Relaxed structures: Cmcm ZrGe2(021) on P-3m1 Ge2Sb2Te5(0001)

3 cells of ZrGe2(021) on 6 of Ge2Sb2Te5(0001), with [1-12] along [11-20]; the film is strained by +0.0% and −3.2% in the plane and +1.3% along its normal. The learned potential PET-MAD placed the film on the substrate, for up to three pairs of terminations. DFT then relaxed up to 6 Å on each side of the interface, with the rest of the substrate held and the rest of the film rigid, and the same atoms of each slab alone.

The interface (72 Ge, 24 Sb, 60 Te and 24 Zr atoms), relaxed in r2SCAN+rVV10:
180
Lattice="-8.4865 0 0 2.1216 -11.0243 0 0 0 60.48" pbc="T T F"
Te -4.24 -9.797 7.068
Te 0.003 -9.797 7.068
Te -6.362 -6.122 7.068
Te -2.118 -6.122 7.068
Te -4.24 -2.448 7.068
Te 0.003 -2.448 7.068
Sb -6.359 -11.021 8.774
Sb -2.116 -11.021 8.774
Sb -4.238 -7.346 8.774
Sb 0.006 -7.346 8.774
Sb -6.359 -3.671 8.774
Sb -2.116 -3.671 8.774
Te -6.363 -8.572 10.79
Te -2.12 -8.572 10.79
Te -4.241 -4.898 10.79
Te 0.002 -4.898 10.79
Te -6.363 -1.223 10.79
Te -2.12 -1.223 10.79
Ge -4.243 -9.799 12.45
Ge 0 -9.799 12.45
Ge -6.365 -6.125 12.45
Ge -2.122 -6.125 12.45
Ge -4.243 -2.45 12.45
Ge 0 -2.45 12.45
Te -4.243 -7.35 14.169
Te 0 -7.35 14.169
Te -6.365 -3.675 14.169
Te -2.122 -3.675 14.169
Te -4.243 0 14.169
Te 0 0 14.169
Ge -6.365 -8.575 15.887
Ge -2.122 -8.575 15.887
Ge -4.243 -4.9 15.887
Ge 0 -4.9 15.887
Ge -6.365 -1.225 15.887
Ge -2.122 -1.225 15.887
Te -4.243 -9.799 17.547
Te 0 -9.799 17.547
Te -6.365 -6.125 17.547
Te -2.122 -6.125 17.547
Te -4.243 -2.45 17.547
Te 0 -2.45 17.547
Sb -4.243 -7.35 19.576
Sb 0 -7.35 19.576
Sb -6.365 -3.675 19.576
Sb -2.122 -3.675 19.576
Sb -4.243 0 19.576
Sb 0 0 19.576
Te -6.365 -8.575 21.279
Te -2.122 -8.575 21.279
Te -4.243 -4.9 21.279
Te 0 -4.9 21.279
Te -6.365 -1.225 21.279
Te -2.122 -1.225 21.279
Te -4.243 -9.799 24.389
Te 0 -9.799 24.389
Te -6.365 -6.125 24.389
Te -2.122 -6.125 24.389
Te -4.243 -2.45 24.389
Te 0 -2.45 24.389
Sb -4.243 -7.35 26.092
Sb 0 -7.35 26.092
Sb -6.365 -3.675 26.092
Sb -2.122 -3.675 26.092
Sb -4.243 0 26.092
Sb 0 0 26.092
Te -6.365 -8.575 28.121
Te -2.122 -8.575 28.121
Te -4.243 -4.9 28.121
Te 0 -4.9 28.121
Te -6.365 -1.225 28.121
Te -2.122 -1.225 28.121
Ge -4.243 -9.799 29.78
Ge 0 -9.799 29.78
Ge -6.365 -6.125 29.78
Ge -2.122 -6.125 29.78
Ge -4.243 -2.45 29.78
Ge 0 -2.45 29.78
Te -4.243 -7.35 31.499
Te 0 -7.35 31.499
Te -6.365 -3.675 31.499
Te -2.122 -3.675 31.499
Te -4.243 0 31.499
Te 0 0 31.499
Ge -6.365 -8.575 33.218
Ge -2.122 -8.575 33.218
Ge -4.243 -4.9 33.218
Ge 0 -4.9 33.218
Ge -6.365 -1.225 33.218
Ge -2.122 -1.225 33.218
Te -6.288 -6.149 34.847
Te -4.261 -2.429 34.842
Te -0.014 -2.41 34.846
Te -4.253 -9.854 34.876
Te -0.008 -9.837 34.927
Te -2.04 -6.114 34.935
Sb -4.323 -7.427 36.846
Sb -0.024 -7.281 36.84
Sb -6.415 -3.647 36.786
Sb -2.15 -3.64 36.813
Sb -2.056 -10.988 36.911
Sb -6.358 -10.994 37.19
Te -4.311 -4.963 38.447
Te -2.007 -8.513 38.591
Te -0.067 -4.856 38.564
Te -6.363 -1.371 38.691
Te -2.185 -1.22 38.789
Te -6.173 -8.625 38.942
Ge -2.796 -10.504 40.873
Ge -3.497 -6.817 40.895
Ge -4.182 -3.22 40.878
Ge -0.491 -2.449 41.143
Ge 0.831 -9.686 41.239
Ge 0.25 -6.074 41.235
Zr -4.904 -9.076 41.947
Zr -6.307 -1.758 41.897
Zr -5.597 -5.417 42.04
Zr -1.456 -8.283 42.14
Zr -2.882 -0.969 42.082
Zr -2.147 -4.64 42.229
Ge -0.116 -0.366 42.719
Ge 0.605 -4.018 42.808
Ge 1.327 -7.707 42.86
Ge -3.073 -10.618 43.334
Ge -3.756 -6.943 43.36
Ge -4.482 -3.237 43.353
Ge -0.755 -10.066 44.144
Ge -1.445 -6.394 44.189
Ge -2.171 -2.684 44.161
Ge -5.962 -9.367 44.605
Ge -6.678 -5.673 44.638
Ge -7.38 -1.994 44.6
Zr -3.274 -8.75 45.359
Zr -3.985 -5.065 45.356
Zr -4.691 -1.385 45.366
Zr 0.282 -7.929 45.626
Zr -0.434 -4.239 45.617
Zr -1.137 -0.567 45.605
Ge -4.812 -10.997 46.326
Ge -5.519 -7.322 46.326
Ge -6.226 -3.647 46.326
Ge -1.493 -10.276 46.714
Ge -2.2 -6.601 46.714
Ge -2.908 -2.927 46.714
Ge 0.81 -9.705 47.636
Ge 0.103 -6.031 47.636
Ge -0.604 -2.356 47.636
Ge -4.356 -8.984 48.023
Ge -5.063 -5.31 48.023
Ge -5.77 -1.635 48.023
Zr -1.671 -8.385 48.717
Zr -2.378 -4.71 48.717
Zr -3.085 -1.035 48.717
Zr -6.595 -7.562 48.967
Zr -7.302 -3.888 48.967
Zr -8.009 -0.213 48.967
Ge -3.198 -10.641 49.725
Ge -3.905 -6.966 49.725
Ge -4.612 -3.291 49.725
Ge 0.021 -9.925 50.185
Ge -0.687 -6.25 50.185
Ge -1.394 -2.575 50.185
Ge -6.128 -9.367 51.007
Ge -6.835 -5.693 51.007
Ge -7.543 -2.018 51.007
Ge -2.663 -8.628 51.566
Ge -3.37 -4.954 51.566
Ge -4.078 -1.279 51.566
Zr 0.047 -7.982 52.169
Zr -0.661 -4.307 52.169
Zr -1.368 -0.632 52.169
Zr -4.258 -10.877 52.351
Zr -4.965 -7.202 52.351
Zr -5.672 -3.527 52.351
Ge -1.62 -10.338 53.194
Ge -2.327 -6.663 53.194
Ge -3.034 -2.988 53.194
Ge -6.362 -9.418 53.494
Ge -7.069 -5.744 53.494
Ge -7.776 -2.069 53.494

The strained slab of Cmcm ZrGe2(021) alone (48 Ge and 24 Zr atoms), relaxed in r2SCAN+rVV10:
72
Lattice="-8.4865 0 0 2.1216 -11.0243 0 0 0 25.92" pbc="T T F"
Ge -2.759 -10.562 6.658
Ge -3.466 -6.888 6.658
Ge -4.173 -3.213 6.658
Ge 0.98 -9.664 6.927
Ge 0.273 -5.988 6.927
Ge -0.434 -2.314 6.927
Zr -4.873 -9.108 7.798
Zr -5.581 -5.434 7.798
Zr -6.288 -1.759 7.798
Zr -1.412 -8.318 7.975
Zr -2.119 -4.643 7.975
Zr -2.827 -0.969 7.975
Ge 1.311 -7.674 8.569
Ge 0.603 -3.999 8.57
Ge -0.104 -0.325 8.57
Ge -2.994 -10.606 9.112
Ge -3.701 -6.932 9.112
Ge -4.409 -3.257 9.112
Ge -0.689 -10.061 9.954
Ge -1.396 -6.386 9.954
Ge -2.103 -2.711 9.954
Ge -5.939 -9.356 10.412
Ge -6.647 -5.681 10.412
Ge -7.354 -2.006 10.412
Zr -3.252 -8.753 11.142
Zr -3.959 -5.078 11.142
Zr -4.666 -1.403 11.142
Zr 0.307 -7.924 11.418
Zr -0.4 -4.249 11.418
Zr -1.107 -0.575 11.418
Ge -4.786 -11.003 12.115
Ge -5.493 -7.328 12.115
Ge -6.2 -3.653 12.115
Ge -1.467 -10.282 12.503
Ge -2.174 -6.607 12.503
Ge -2.881 -2.933 12.503
Ge 0.837 -9.711 13.424
Ge 0.13 -6.037 13.424
Ge -0.578 -2.362 13.424
Ge -4.33 -8.99 13.811
Ge -5.037 -5.316 13.811
Ge -5.744 -1.641 13.811
Zr -1.645 -8.391 14.506
Zr -2.352 -4.716 14.506
Zr -3.059 -1.041 14.506
Zr -6.569 -7.568 14.755
Zr -7.276 -3.894 14.755
Zr -7.983 -0.219 14.755
Ge -3.171 -10.647 15.514
Ge -3.879 -6.972 15.514
Ge -4.586 -3.297 15.514
Ge 0.047 -9.931 15.973
Ge -0.66 -6.256 15.973
Ge -1.368 -2.581 15.973
Ge -6.102 -9.373 16.796
Ge -6.809 -5.699 16.796
Ge -7.516 -2.024 16.796
Ge -2.637 -8.634 17.354
Ge -3.344 -4.96 17.354
Ge -4.051 -1.285 17.354
Zr 0.073 -7.988 17.957
Zr -0.634 -4.313 17.957
Zr -1.341 -0.638 17.957
Zr -4.231 -10.883 18.139
Zr -4.939 -7.208 18.139
Zr -5.646 -3.533 18.139
Ge -1.594 -10.344 18.982
Ge -2.301 -6.669 18.982
Ge -3.008 -2.994 18.982
Ge -6.335 -9.424 19.282
Ge -7.043 -5.75 19.282
Ge -7.75 -2.075 19.282
